Relaxed structures from a DFT study of B on Al's site next to Ge on Al's site in AlN (P63mc)

They can include metastable forms and reference structures, such as a clean host or a free molecule. Learned potentials proposed many of the starting structures, and made any amorphous part.

The perfect supercell (160 Al and 160 N atoms), relaxed in r2SCAN:
320
Lattice="-12.4284 0 -9.9578 -6.2142 0 14.9367 7.7677 13.4541 -4.9789" pbc="T T T"
Al -6.215 8.97 -12.446
Al -4.661 11.66 -12.446
N -7.768 6.279 -10.546
N -6.215 8.97 -10.546
N -4.661 11.66 -10.546
N -1.554 11.66 -10.546
Al -7.768 4.485 -9.957
Al -9.322 7.176 -9.957
Al -6.215 7.176 -9.957
Al -7.768 9.867 -9.957
Al -4.661 9.867 -9.957
Al -6.215 12.557 -9.957
Al -3.108 12.557 -9.957
Al -0.001 12.557 -9.957
N -12.429 1.794 -8.057
N -9.322 1.794 -8.057
N -10.875 4.485 -8.057
N -7.768 4.485 -8.057
N -9.322 7.176 -8.057
N -6.215 7.176 -8.057
N -3.108 7.176 -8.057
N -7.768 9.867 -8.057
N -4.661 9.867 -8.057
N -1.554 9.867 -8.057
N -6.215 12.557 -8.057
N -3.108 12.557 -8.057
N -0.001 12.557 -8.057
Al -10.875 0.897 -7.467
Al -9.322 3.588 -7.467
Al -6.215 3.588 -7.467
Al -7.768 6.279 -7.467
Al -4.661 6.279 -7.467
Al -9.322 8.97 -7.467
Al -6.215 8.97 -7.467
Al -3.108 8.97 -7.467
Al -0.001 8.97 -7.467
Al -7.768 11.66 -7.467
Al -4.661 11.66 -7.467
Al -1.554 11.66 -7.467
Al 1.553 11.66 -7.467
N -10.875 0.897 -5.567
N -7.768 0.897 -5.567
N -12.429 3.588 -5.567
N -9.322 3.588 -5.567
N -6.215 3.588 -5.567
N -10.875 6.279 -5.567
N -7.768 6.279 -5.567
N -4.661 6.279 -5.567
N -1.554 6.279 -5.567
N -9.322 8.97 -5.567
N -6.215 8.97 -5.567
N -3.108 8.97 -5.567
N -0.001 8.97 -5.567
N -7.768 11.661 -5.567
N -4.661 11.661 -5.567
N -1.554 11.66 -5.567
N 1.553 11.66 -5.567
N 4.66 11.66 -5.567
Al -12.429 1.794 -4.978
Al -9.322 1.794 -4.978
Al -6.215 1.794 -4.978
Al -10.875 4.485 -4.978
Al -7.768 4.485 -4.978
Al -4.661 4.485 -4.978
Al -1.554 4.485 -4.978
Al -9.322 7.176 -4.978
Al -6.215 7.176 -4.978
Al -3.108 7.176 -4.978
Al -0.001 7.176 -4.978
Al -7.768 9.867 -4.978
Al -4.661 9.867 -4.978
Al -1.554 9.867 -4.978
Al 1.553 9.867 -4.978
Al -6.215 12.557 -4.978
Al -3.108 12.557 -4.978
Al -0.001 12.557 -4.978
Al 3.106 12.557 -4.978
Al 6.214 12.557 -4.978
N -12.429 1.794 -3.078
N -9.322 1.794 -3.078
N -6.215 1.794 -3.078
N -3.108 1.794 -3.078
N -10.875 4.485 -3.078
N -7.768 4.485 -3.078
N -4.661 4.485 -3.078
N -1.554 4.485 -3.078
N -9.322 7.176 -3.078
N -6.215 7.176 -3.078
N -3.108 7.176 -3.078
N -0.001 7.176 -3.078
N 3.107 7.176 -3.078
N -10.875 9.867 -3.078
N -7.768 9.867 -3.078
N -4.661 9.867 -3.078
N -1.554 9.867 -3.078
N 1.553 9.867 -3.078
N 4.66 9.867 -3.078
N -9.322 12.557 -3.078
N -6.215 12.557 -3.078
N -3.108 12.557 -3.078
N -0.001 12.557 -3.078
N 3.107 12.557 -3.078
N 6.214 12.557 -3.078
Al -13.982 0.897 -2.488
Al -10.875 0.897 -2.488
Al -7.768 0.897 -2.488
Al -4.661 0.897 -2.488
Al -12.429 3.588 -2.488
Al -9.322 3.588 -2.488
Al -6.215 3.588 -2.488
Al -3.108 3.588 -2.488
Al -0.001 3.588 -2.488
Al -10.875 6.279 -2.488
Al -7.768 6.279 -2.488
Al -4.661 6.279 -2.488
Al -1.554 6.279 -2.489
Al 1.553 6.279 -2.489
Al -9.322 8.97 -2.489
Al -6.215 8.97 -2.488
Al -3.108 8.97 -2.488
Al -0.001 8.97 -2.489
Al 3.107 8.97 -2.489
Al -7.768 11.66 -2.488
Al -4.661 11.66 -2.488
Al -1.554 11.66 -2.488
Al 1.553 11.66 -2.488
Al 4.66 11.66 -2.488
N -13.982 0.897 -0.588
N -10.875 0.897 -0.588
N -7.768 0.897 -0.588
N -4.661 0.897 -0.588
N -1.554 0.897 -0.588
N -12.429 3.588 -0.588
N -9.322 3.588 -0.588
N -6.215 3.588 -0.588
N -3.108 3.588 -0.588
N -0.001 3.588 -0.588
N -10.875 6.279 -0.588
N -7.768 6.279 -0.588
N -4.661 6.279 -0.588
N -1.554 6.279 -0.588
N 1.553 6.279 -0.588
N -12.429 8.97 -0.588
N -9.322 8.97 -0.588
N -6.215 8.97 -0.588
N -3.108 8.97 -0.588
N -0.001 8.97 -0.588
N 3.107 8.97 -0.588
N -10.875 11.66 -0.588
N -7.768 11.66 -0.588
N -4.661 11.66 -0.588
N -1.554 11.661 -0.588
N 1.553 11.66 -0.588
N 4.66 11.66 -0.588
Al -15.536 1.794 0.001
Al -12.429 1.794 0.001
Al -9.322 1.794 0.001
Al -6.215 1.794 0.001
Al -3.108 1.794 0.001
Al -0.001 1.794 0.001
Al -13.983 4.485 0.001
Al -10.875 4.485 0.001
Al -7.768 4.485 0.001
Al -4.661 4.485 0.001
Al -1.554 4.485 0.001
Al 1.553 4.485 0.001
Al -12.429 7.176 0.001
Al -9.322 7.176 0.001
Al -6.215 7.176 0.001
Al -3.108 7.176 0.001
Al -0.001 7.176 0.001
Al -10.875 9.867 0.001
Al -7.768 9.867 0.001
Al -4.661 9.867 0.001
Al -1.554 9.867 0.001
Al 1.553 9.867 0.001
Al -9.322 12.557 0.001
Al -6.215 12.557 0.001
Al -3.108 12.557 0.001
Al -0.001 12.557 0.001
Al 3.107 12.557 0.001
N -15.536 1.794 1.901
N -12.429 1.794 1.901
N -9.322 1.794 1.901
N -6.215 1.794 1.901
N -3.108 1.794 1.901
N -13.983 4.485 1.901
N -10.875 4.485 1.901
N -7.768 4.485 1.901
N -4.661 4.485 1.901
N -1.554 4.485 1.901
N -12.429 7.176 1.901
N -9.322 7.176 1.901
N -6.215 7.176 1.901
N -3.108 7.176 1.901
N -0.001 7.176 1.901
N -10.875 9.867 1.901
N -7.768 9.867 1.901
N -4.661 9.867 1.901
N -1.554 9.867 1.901
N 1.553 9.867 1.901
N -9.322 12.557 1.901
N -6.215 12.557 1.901
N -3.108 12.557 1.901
N -0.001 12.557 1.901
N 3.107 12.557 1.901
Al -17.09 0.897 2.49
Al -13.983 0.897 2.49
Al -10.875 0.897 2.49
Al -7.768 0.897 2.49
Al -4.661 0.897 2.49
Al -1.554 0.897 2.49
Al -15.536 3.588 2.49
Al -12.429 3.588 2.49
Al -9.322 3.588 2.49
Al -6.215 3.588 2.49
Al -3.108 3.588 2.49
Al -0.001 3.588 2.49
Al -13.983 6.279 2.49
Al -10.875 6.279 2.49
Al -7.768 6.279 2.49
Al -4.661 6.279 2.49
Al -1.554 6.279 2.49
Al 1.553 6.279 2.49
Al -9.322 8.97 2.49
Al -6.215 8.97 2.49
Al -3.108 8.97 2.49
Al -0.001 8.97 2.49
Al -7.768 11.66 2.49
Al -4.661 11.66 2.49
Al -1.554 11.66 2.49
Al 1.553 11.66 2.49
N -17.09 0.897 4.39
N -13.983 0.897 4.391
N -10.875 0.897 4.391
N -7.768 0.897 4.391
N -4.661 0.897 4.39
N -1.554 0.897 4.39
N -15.536 3.588 4.39
N -12.429 3.588 4.39
N -9.322 3.588 4.39
N -6.215 3.588 4.39
N -3.108 3.588 4.39
N -10.875 6.279 4.39
N -7.768 6.279 4.39
N -4.661 6.279 4.39
N -1.554 6.279 4.391
N -9.322 8.97 4.39
N -6.215 8.97 4.39
N -3.108 8.97 4.391
N -0.001 8.97 4.39
N -4.661 11.66 4.391
N -1.554 11.66 4.391
N 1.553 11.661 4.39
Al -15.536 1.794 4.98
Al -12.429 1.794 4.98
Al -9.322 1.794 4.98
Al -6.215 1.794 4.98
Al -3.108 1.794 4.98
Al -10.875 4.485 4.98
Al -7.768 4.485 4.98
Al -4.661 4.485 4.98
Al -1.554 4.485 4.98
Al -9.322 7.176 4.98
Al -6.215 7.176 4.98
Al -3.108 7.176 4.98
Al -0.001 7.176 4.98
Al -7.768 9.867 4.98
Al -4.661 9.867 4.98
Al -1.554 9.867 4.98
Al 1.553 9.867 4.98
Al -3.108 12.557 4.98
Al -0.001 12.557 4.98
Al 3.107 12.557 4.98
N -12.429 1.794 6.88
N -9.322 1.794 6.88
N -6.215 1.794 6.88
N -3.108 1.794 6.88
N -10.875 4.485 6.88
N -7.768 4.485 6.88
N -4.661 4.485 6.88
N -1.554 4.485 6.88
N -6.215 7.176 6.88
N -3.108 7.176 6.88
N -0.001 7.176 6.88
N -4.661 9.866 6.88
N -1.554 9.866 6.88
N -3.108 12.557 6.88
N -0.001 12.557 6.88
Al -13.983 0.897 7.469
Al -10.875 0.897 7.469
Al -7.768 0.897 7.469
Al -4.661 0.897 7.469
Al -9.322 3.588 7.469
Al -6.215 3.588 7.469
Al -3.108 3.588 7.469
Al -7.768 6.279 7.469
Al -4.661 6.279 7.469
Al -1.554 6.279 7.469
Al -3.108 8.97 7.469
Al -0.001 8.97 7.469
Al -1.554 11.66 7.469
Al 1.553 11.66 7.469
N -10.875 0.897 9.369
N -7.768 0.897 9.369
N -4.661 0.897 9.369
N -9.322 3.588 9.369
N -6.215 3.588 9.369
N -3.108 3.588 9.369
N -4.661 6.279 9.369
N -1.554 6.279 9.369
N -3.108 8.97 9.369
Al -9.322 1.794 9.959
Al -6.215 1.794 9.959
Al -4.661 4.485 9.959
Al -3.108 7.176 9.959
Al -1.554 9.867 9.959
N -6.215 1.794 11.859
N -4.661 4.485 11.859
Al -7.768 0.897 12.448

A periodic cell (158 Al, 1 B, 1 Ge and 160 N atoms, charge +1), relaxed in r2SCAN:
320
Lattice="-12.4284 0 -9.9578 -6.2142 0 14.9367 7.7677 13.4541 -4.9789" pbc="T T T"
Al -6.216 8.97 -12.446
Al -4.661 11.663 -12.445
N -7.77 6.28 -10.547
N -6.213 8.969 -10.545
N -4.66 11.661 -10.543
N -1.551 11.656 -10.539
Al -7.77 4.485 -9.959
Al -9.33 7.175 -9.971
Al -6.218 7.178 -9.959
Al -7.768 9.868 -9.957
Al -4.662 9.869 -9.959
Al -6.215 12.56 -9.957
Al -3.105 12.557 -9.954
Al 0.002 12.559 -9.955
N -12.429 1.796 -8.055
N -9.321 1.797 -8.056
N -10.875 4.492 -8.067
N -7.765 4.487 -8.058
N -9.322 7.174 -8.067
N -6.2 7.176 -8.055
N -7.766 9.866 -8.057
N -4.654 9.859 -8.057
N -3.101 12.549 -8.051
N -6.214 12.559 -8.055
N 0.001 12.552 -8.054
N -3.071 7.161 -8.038
N -1.535 9.848 -8.035
Al -10.874 0.899 -7.466
Al -9.323 3.591 -7.471
Al -6.218 3.587 -7.467
Al -7.768 6.28 -7.471
Al -4.67 6.267 -7.455
Al -9.324 8.969 -7.474
Al -6.216 8.972 -7.465
Al -3.104 8.994 -7.454
Al -7.769 11.662 -7.467
Al -4.662 11.662 -7.467
Al -1.546 11.655 -7.462
Al 1.55 11.651 -7.464
Al 0.004 8.946 -7.422
N -10.873 0.897 -5.565
N -7.764 0.899 -5.566
N -12.428 3.591 -5.57
N -9.319 3.591 -5.569
N -6.204 3.594 -5.566
N -10.873 6.28 -5.566
N -7.756 6.282 -5.569
N -4.622 6.285 -5.564
N -9.321 8.969 -5.572
N -6.211 8.969 -5.567
N -3.108 8.966 -5.568
N -1.538 11.613 -5.563
N 1.537 11.616 -5.565
N -7.768 11.662 -5.568
N -4.661 11.659 -5.568
N 4.658 11.657 -5.567
N -1.403 6.367 -5.519
N 0.005 8.754 -5.5
Al -12.427 1.796 -4.978
Al -9.32 1.796 -4.977
Al -6.212 1.797 -4.976
Al -10.874 4.486 -4.977
Al -7.766 4.487 -4.977
Al -4.654 4.489 -4.968
Al -1.521 4.497 -4.957
Al -9.317 7.177 -4.977
Al -6.203 7.178 -4.975
Al -3.081 7.199 -4.957
Al -1.538 9.809 -4.965
Al 1.546 9.814 -4.968
Al -7.769 9.868 -4.979
Al -4.664 9.871 -4.973
Al -3.098 12.54 -4.978
Al 0 12.541 -4.974
Al 3.097 12.54 -4.979
Al -6.217 12.564 -4.979
Al 6.212 12.557 -4.976
B 0.054 7.207 -4.934
N -0.002 7.175 -3.301
N -12.428 1.794 -3.076
N -9.32 1.792 -3.076
N -6.214 1.793 -3.077
N -3.108 1.797 -3.077
N -10.877 4.484 -3.076
N -7.768 4.484 -3.077
N -4.659 4.486 -3.075
N -1.551 4.49 -3.08
N -9.323 7.174 -3.076
N -6.21 7.174 -3.077
N -3.101 7.177 -3.08
N 3.101 7.179 -3.08
N -10.877 9.866 -3.078
N -7.769 9.866 -3.078
N -4.661 9.866 -3.077
N -1.556 9.858 -3.08
N 1.554 9.859 -3.08
N 4.66 9.867 -3.076
N -9.323 12.559 -3.079
N -6.215 12.559 -3.079
N -3.104 12.552 -3.079
N -0.001 12.552 -3.077
N 3.103 12.553 -3.079
N 6.213 12.558 -3.076
Al -13.985 0.901 -2.488
Al -10.874 0.894 -2.488
Al -7.768 0.894 -2.487
Al -4.662 0.894 -2.487
Al -12.43 3.588 -2.487
Al -9.323 3.587 -2.487
Al -6.216 3.586 -2.486
Al -3.107 3.589 -2.484
Al 0 3.584 -2.482
Al -10.88 6.278 -2.487
Al -7.769 6.278 -2.487
Al -4.658 6.277 -2.484
Al -1.533 6.29 -2.535
Al 1.535 6.289 -2.541
Al 0 8.949 -2.542
Al -9.323 8.97 -2.487
Al -6.216 8.97 -2.487
Al -3.11 8.973 -2.483
Al 3.11 8.971 -2.486
Al -7.769 11.661 -2.489
Al -4.662 11.662 -2.488
Al -1.553 11.655 -2.49
Al 1.551 11.655 -2.49
Al 4.66 11.661 -2.488
N -13.991 0.909 -0.588
N -10.873 0.885 -0.587
N -7.769 0.883 -0.586
N -4.666 0.885 -0.587
N -1.556 0.896 -0.588
N -12.44 3.59 -0.585
N -9.326 3.584 -0.586
N -6.216 3.583 -0.586
N -3.107 3.588 -0.588
N -0.002 3.587 -0.59
N -10.89 6.278 -0.585
N -7.771 6.277 -0.584
N -4.657 6.278 -0.588
N -1.537 6.287 -0.628
N 1.537 6.289 -0.63
N -0.001 8.949 -0.63
N -12.432 8.968 -0.587
N -9.324 8.969 -0.587
N -6.215 8.969 -0.586
N -3.109 8.969 -0.591
N 3.108 8.97 -0.591
N -10.877 11.66 -0.587
N -7.769 11.661 -0.588
N -4.661 11.661 -0.588
N -1.552 11.656 -0.59
N 1.551 11.656 -0.591
N 4.66 11.661 -0.588
Al -15.547 1.812 0
Al -12.429 1.791 0.001
Al -9.322 1.788 0.002
Al -6.217 1.787 0.003
Al -3.11 1.789 0.002
Al -0.002 1.793 0.003
Al -13.995 4.491 0.005
Al -10.881 4.483 0.002
Al -7.77 4.481 0.001
Al -4.662 4.482 0.001
Al -1.552 4.491 -0.009
Al 1.549 4.493 -0.012
Al -12.45 7.176 0.001
Al -9.33 7.176 0
Al -6.214 7.176 0
Al -3.098 7.175 -0.011
Al 0.001 7.175 0.003
Al -10.877 9.866 0.003
Al -7.77 9.867 0.001
Al -4.661 9.868 0.001
Al -1.548 9.859 -0.012
Al 1.548 9.859 -0.014
Al -9.322 12.558 0.003
Al -6.216 12.558 0.002
Al -3.106 12.555 0.001
Al 0 12.555 -0.002
Al 3.105 12.555 -0.001
N -15.539 1.8 1.899
N -12.429 1.793 1.901
N -9.322 1.792 1.904
N -6.216 1.793 1.905
N -3.109 1.795 1.903
N -13.986 4.486 1.902
N -10.877 4.484 1.905
N -7.768 4.482 1.905
N -4.661 4.484 1.902
N -1.555 4.491 1.894
N -12.435 7.174 1.902
N -9.326 7.177 1.904
N -6.212 7.177 1.903
N -3.1 7.175 1.892
N 0.001 7.175 1.898
N -10.875 9.866 1.906
N -7.768 9.867 1.903
N -4.657 9.868 1.902
N -1.549 9.864 1.892
N 1.55 9.864 1.89
N -9.32 12.558 1.904
N -6.213 12.558 1.904
N -3.104 12.561 1.902
N 0 12.561 1.899
N 3.105 12.56 1.9
Al -17.09 0.897 2.492
Al -13.985 0.899 2.489
Al -10.876 0.893 2.489
Al -7.769 0.893 2.49
Al -4.661 0.894 2.489
Al -1.554 0.899 2.492
Al -15.54 3.592 2.489
Al -12.432 3.586 2.49
Al -9.324 3.585 2.489
Al -6.212 3.586 2.49
Al -3.106 3.589 2.49
Al 0.001 3.592 2.485
Al -13.989 6.279 2.489
Al -10.881 6.279 2.487
Al -7.77 6.278 2.473
Al -4.654 6.278 2.48
Al -1.552 6.28 2.495
Al 1.555 6.28 2.492
Al -9.321 8.973 2.491
Al -6.212 8.975 2.483
Al -3.103 8.969 2.487
Al 0.001 8.969 2.492
Al -7.767 11.662 2.493
Al -4.658 11.662 2.493
Al -1.552 11.658 2.487
Al 1.553 11.658 2.486
N -17.091 0.898 4.391
N -13.984 0.899 4.39
N -10.873 0.897 4.392
N -7.768 0.897 4.391
N -4.662 0.897 4.392
N -1.555 0.9 4.393
N -15.539 3.592 4.388
N -12.428 3.589 4.391
N -9.317 3.592 4.398
N -6.214 3.594 4.402
N -3.11 3.593 4.395
N -10.872 6.282 4.397
N -7.768 6.279 4.381
N -4.659 6.281 4.385
N -1.557 6.282 4.396
N -9.316 8.968 4.403
N -6.212 8.97 4.387
N -3.109 8.968 4.394
N 0 8.969 4.39
N -4.658 11.659 4.396
N -1.553 11.66 4.388
N 1.554 11.661 4.387
Al -6.213 7.177 4.928
Al -15.538 1.797 4.98
Al -12.43 1.793 4.979
Al -9.321 1.792 4.978
Al -6.214 1.792 4.976
Al -3.108 1.796 4.981
Al -10.878 4.484 4.978
Al -7.767 4.493 4.953
Al -4.657 4.494 4.986
Al -1.552 4.486 4.982
Al -9.316 7.174 4.953
Al -3.11 7.176 4.986
Al 0 7.177 4.983
Al -7.759 9.866 4.988
Al -4.661 9.865 4.985
Al -1.553 9.867 4.98
Al 1.554 9.867 4.98
Al -3.104 12.56 4.981
Al 0 12.557 4.979
Al 3.107 12.559 4.979
N -6.23 7.167 6.848
N -12.425 1.796 6.88
N -9.314 1.809 6.882
N -6.219 1.806 6.879
N -3.113 1.804 6.883
N -10.871 4.488 6.881
N -7.763 4.526 6.898
N -4.668 4.511 6.9
N -1.557 4.487 6.883
N -3.134 7.172 6.898
N -0.01 7.175 6.885
N -4.676 9.845 6.897
N -1.558 9.864 6.88
N -3.112 12.551 6.883
N -0.002 12.557 6.879
Al -13.982 0.899 7.47
Al -10.873 0.899 7.47
Al -7.767 0.896 7.471
Al -4.661 0.898 7.469
Al -9.337 3.587 7.482
Al -6.192 3.58 7.482
Al -3.109 3.597 7.475
Ge -7.729 6.302 7.521
Al -4.679 6.294 7.515
Al -1.565 6.279 7.474
Al -3.104 8.971 7.476
Al -0.001 8.97 7.471
Al -1.554 11.659 7.471
Al 1.553 11.661 7.47
N -10.867 0.906 9.37
N -7.767 0.902 9.369
N -4.664 0.903 9.367
N -9.297 3.62 9.372
N -6.219 3.591 9.367
N -3.141 3.627 9.374
N -1.6 6.285 9.373
N -4.845 6.391 9.437
N -3.105 8.97 9.369
Al -9.314 1.803 9.962
Al -6.214 1.792 9.963
Al -4.704 4.528 9.972
Al -3.157 7.195 9.969
Al -1.553 9.867 9.962
N -6.217 1.796 11.859
N -4.67 4.488 11.857
Al -7.769 0.896 12.451

A periodic cell (158 Al, 1 B, 1 Ge and 160 N atoms, charge -1), relaxed in r2SCAN:
320
Lattice="-12.4284 0 -9.9578 -6.2142 0 14.9367 7.7677 13.4541 -4.9789" pbc="T T T"
Al -6.203 8.994 -12.446
Ge -4.761 11.719 -12.401
N -7.77 6.275 -10.548
N -6.201 8.97 -10.542
N -1.519 11.651 -10.528
N -4.567 11.604 -10.368
Al -7.78 4.479 -9.958
Al -9.325 7.172 -9.965
Al -6.217 7.175 -9.958
Al -7.755 9.878 -9.978
Al -6.178 12.534 -9.979
Al -4.628 9.821 -9.91
Al -3.054 12.55 -9.91
Al 0.02 12.557 -9.949
N -12.455 1.765 -8.073
N -9.335 1.784 -8.053
N -10.889 4.471 -8.061
N -7.777 4.478 -8.058
N -9.325 7.17 -8.064
N -6.218 7.168 -8.056
N -7.763 9.867 -8.073
N -6.21 12.555 -8.066
N -3.102 7.164 -8.046
N -4.653 9.832 -8.016
N -1.546 9.863 -8.04
N -3.077 12.567 -8.016
N 0.011 12.56 -8.049
Al -10.893 0.873 -7.467
Al -9.332 3.577 -7.471
Al -6.221 3.586 -7.468
Al -7.773 6.273 -7.47
Al -4.663 6.276 -7.464
Al -9.316 8.967 -7.477
Al -6.219 8.961 -7.459
Al 0.012 8.972 -7.458
Al -7.761 11.66 -7.477
Al -4.65 11.652 -7.488
Al 1.568 11.669 -7.463
Al -3.095 8.956 -7.447
Al -1.537 11.659 -7.448
N -10.874 0.883 -5.562
N -7.768 0.896 -5.564
N -12.434 3.575 -5.575
N -9.326 3.585 -5.57
N -6.218 3.589 -5.569
N -10.877 6.274 -5.571
N -7.77 6.275 -5.57
N -4.661 6.277 -5.564
N -1.547 6.277 -5.561
N -9.317 8.965 -5.579
N -6.219 8.963 -5.561
N -3.099 8.962 -5.551
N 0.012 8.972 -5.559
N -7.765 11.656 -5.58
N -4.662 11.656 -5.576
N -1.552 11.656 -5.554
N 1.553 11.672 -5.567
N 4.71 11.81 -5.6
Al -12.438 1.774 -4.996
Al -9.326 1.792 -4.979
Al -6.216 1.795 -4.978
Al -10.882 4.479 -4.982
Al -7.774 4.483 -4.979
Al -4.664 4.483 -4.977
Al -1.553 4.481 -4.974
Al -9.323 7.176 -4.978
Al -6.218 7.172 -4.974
Al -3.105 7.169 -4.97
Al 0.006 7.178 -4.972
Al -7.771 9.866 -4.975
Al -4.662 9.864 -4.982
Al -1.547 9.864 -4.968
Al 1.565 9.883 -4.973
Al -6.216 12.552 -4.983
Al -3.114 12.556 -4.983
Al -0.005 12.562 -4.97
Al 3.086 12.597 -4.948
B 5.634 12.893 -4.932
N 5.602 12.91 -3.546
N -12.434 1.79 -3.088
N -9.325 1.799 -3.077
N -6.222 1.799 -3.08
N -3.115 1.79 -3.09
N -10.881 4.486 -3.08
N -7.773 4.487 -3.079
N -4.665 4.482 -3.078
N -1.558 4.478 -3.076
N -9.322 7.174 -3.08
N -6.216 7.172 -3.075
N -3.108 7.168 -3.073
N -0.003 7.169 -3.074
N 3.107 7.188 -3.077
N -10.868 9.861 -3.099
N -7.768 9.865 -3.078
N -4.662 9.863 -3.079
N -1.557 9.862 -3.07
N 1.542 9.864 -3.074
N 4.672 9.901 -3.094
N -9.314 12.557 -3.1
N -6.218 12.555 -3.083
N -3.123 12.558 -3.08
N -0.041 12.561 -3.073
N 2.983 12.565 -3.057
Al 4.613 11.712 -2.553
Al -13.984 0.89 -2.494
Al -10.876 0.904 -2.479
Al -7.773 0.901 -2.485
Al -4.669 0.903 -2.486
Al -12.432 3.585 -2.491
Al -9.326 3.592 -2.488
Al -6.22 3.591 -2.487
Al -3.112 3.578 -2.489
Al -0.01 3.569 -2.484
Al -10.875 6.284 -2.486
Al -7.772 6.281 -2.485
Al -4.664 6.275 -2.485
Al -1.555 6.269 -2.485
Al 1.555 6.277 -2.49
Al -9.325 8.975 -2.477
Al -6.218 8.969 -2.486
Al -3.112 8.964 -2.487
Al -0.003 8.961 -2.487
Al 3.117 8.99 -2.503
Al -7.777 11.66 -2.479
Al -4.671 11.658 -2.488
Al -1.577 11.659 -2.488
Al 1.496 11.655 -2.473
N -1.66 0.781 -0.622
N -13.987 0.896 -0.593
N -10.886 0.904 -0.581
N -7.787 0.902 -0.585
N -4.705 0.922 -0.587
N -0.03 3.531 -0.584
N -12.435 3.589 -0.589
N -9.33 3.592 -0.586
N -6.226 3.597 -0.587
N -3.12 3.583 -0.592
N -10.878 6.282 -0.584
N -7.766 6.274 -0.586
N -4.661 6.28 -0.587
N -1.554 6.266 -0.586
N 1.548 6.26 -0.589
N -9.301 8.941 -0.583
N -12.414 8.99 -0.586
N -6.206 8.966 -0.587
N -3.104 8.964 -0.588
N 0.001 8.96 -0.588
N 3.115 8.971 -0.599
N -10.766 11.598 -0.619
N -7.733 11.656 -0.584
N -4.652 11.658 -0.588
N -1.557 11.658 -0.588
N 1.543 11.654 -0.577
N 4.679 11.675 -0.635
Al -0.055 1.694 -0.014
Al -15.541 1.792 0
Al -12.44 1.796 0.004
Al -9.336 1.8 0.007
Al -6.243 1.809 0.008
Al -3.154 1.794 0.03
Al -13.986 4.493 0.001
Al -10.884 4.491 0.003
Al -7.776 4.489 0.006
Al -4.669 4.488 0.005
Al -1.565 4.467 0.003
Al 1.53 4.453 -0.004
Al -12.424 7.201 0.004
Al -9.318 7.173 0.009
Al -6.215 7.177 0.004
Al -3.106 7.171 0.003
Al -0.002 7.166 0.001
Al -10.847 9.905 -0.002
Al -7.767 9.866 0.002
Al -4.658 9.865 0.002
Al -1.552 9.863 -0.001
Al 1.556 9.86 -0.003
Al -9.341 12.514 -0.003
Al -6.208 12.553 0.007
Al -3.107 12.557 0.001
Al -0.005 12.557 0.003
Al 3.114 12.558 -0.025
N -15.545 1.792 1.9
N -12.442 1.797 1.904
N -9.339 1.8 1.906
N -6.248 1.811 1.904
N -3.177 1.898 1.922
N -13.991 4.489 1.902
N -10.886 4.489 1.904
N -7.778 4.487 1.905
N -4.683 4.518 1.905
N -1.559 4.494 1.904
N -12.43 7.189 1.907
N -9.313 7.162 1.911
N -6.215 7.181 1.906
N -3.104 7.18 1.905
N 0.002 7.175 1.899
N -10.828 9.825 1.917
N -7.748 9.857 1.91
N -4.649 9.866 1.905
N -1.547 9.867 1.897
N 1.558 9.86 1.892
N -9.261 12.538 1.916
N -6.194 12.554 1.909
N -3.099 12.559 1.899
N 0.003 12.56 1.898
N 3.116 12.556 1.879
Al -1.624 0.912 2.427
Al -17.098 0.878 2.493
Al -13.994 0.891 2.492
Al -10.889 0.897 2.49
Al -7.786 0.9 2.493
Al -4.688 0.912 2.484
Al -15.542 3.582 2.492
Al -12.438 3.59 2.492
Al -9.331 3.593 2.493
Al -6.223 3.598 2.495
Al -3.131 3.639 2.508
Al -0.016 3.566 2.477
Al -13.982 6.287 2.488
Al -10.877 6.286 2.494
Al -7.764 6.276 2.497
Al -4.664 6.296 2.498
Al -1.549 6.283 2.493
Al 1.55 6.27 2.485
Al -9.292 8.956 2.508
Al -6.202 8.97 2.498
Al -3.097 8.972 2.495
Al 0.006 8.969 2.488
Al -7.739 11.644 2.507
Al -4.647 11.66 2.494
Al -1.547 11.661 2.486
Al 1.564 11.658 2.471
N -1.562 0.872 4.347
N -17.102 0.875 4.391
N -13.989 0.895 4.393
N -10.882 0.898 4.391
N -7.775 0.898 4.393
N -4.669 0.902 4.386
N -15.546 3.576 4.391
N -12.435 3.588 4.392
N -9.325 3.59 4.394
N -6.213 3.592 4.396
N -3.109 3.601 4.406
N -10.874 6.277 4.396
N -7.757 6.271 4.399
N -4.654 6.285 4.4
N -1.549 6.282 4.395
N -9.294 8.945 4.409
N -6.2 8.967 4.4
N -3.096 8.973 4.396
N 0.003 8.971 4.385
N -4.645 11.659 4.393
N -1.548 11.662 4.38
N 1.565 11.657 4.361
Al -15.558 1.776 4.981
Al -12.439 1.793 4.98
Al -9.328 1.795 4.979
Al -6.217 1.795 4.977
Al -3.107 1.789 4.959
Al -10.882 4.484 4.982
Al -7.767 4.481 4.985
Al -4.662 4.491 4.991
Al -1.551 4.486 4.983
Al -9.312 7.16 4.99
Al -6.208 7.176 4.99
Al -3.099 7.182 4.989
Al 0.005 7.181 4.983
Al -7.754 9.861 4.996
Al -4.649 9.868 4.987
Al -1.543 9.875 4.985
Al 1.561 9.87 4.976
Al -3.096 12.562 4.976
Al 0.018 12.552 4.958
Al 3.109 12.554 4.975
N 0.023 12.547 6.832
N -12.435 1.793 6.88
N -9.324 1.796 6.877
N -6.213 1.796 6.876
N -3.103 1.794 6.866
N -10.879 4.482 6.882
N -7.767 4.481 6.885
N -4.661 4.491 6.89
N -1.552 4.491 6.883
N -6.209 7.176 6.89
N -3.101 7.189 6.891
N 0.002 7.184 6.882
N -4.652 9.872 6.886
N -1.543 9.888 6.888
N -3.102 12.568 6.87
Al -13.989 0.891 7.47
Al -10.878 0.898 7.466
Al -7.767 0.899 7.464
Al -4.657 0.894 7.456
Al -9.324 3.588 7.47
Al -6.212 3.586 7.474
Al -3.105 3.587 7.466
Al -7.761 6.274 7.477
Al -4.652 6.286 7.478
Al -1.547 6.287 7.475
Al -3.09 8.99 7.479
Al 0.016 8.987 7.474
Al -1.521 11.699 7.451
Al 1.561 11.658 7.522
N -10.878 0.901 9.362
N -7.768 0.901 9.358
N -4.662 0.897 9.356
N -9.323 3.59 9.368
N -6.211 3.589 9.374
N -3.108 3.59 9.368
N -4.646 6.293 9.378
N -1.549 6.291 9.374
N -3.07 9.023 9.378
Al -1.492 9.964 9.945
Al -9.322 1.792 9.953
Al -6.215 1.789 9.96
Al -4.658 4.49 9.962
Al -3.09 7.21 9.959
N -6.228 1.78 11.863
N -4.669 4.48 11.863
Al -7.786 0.855 12.428
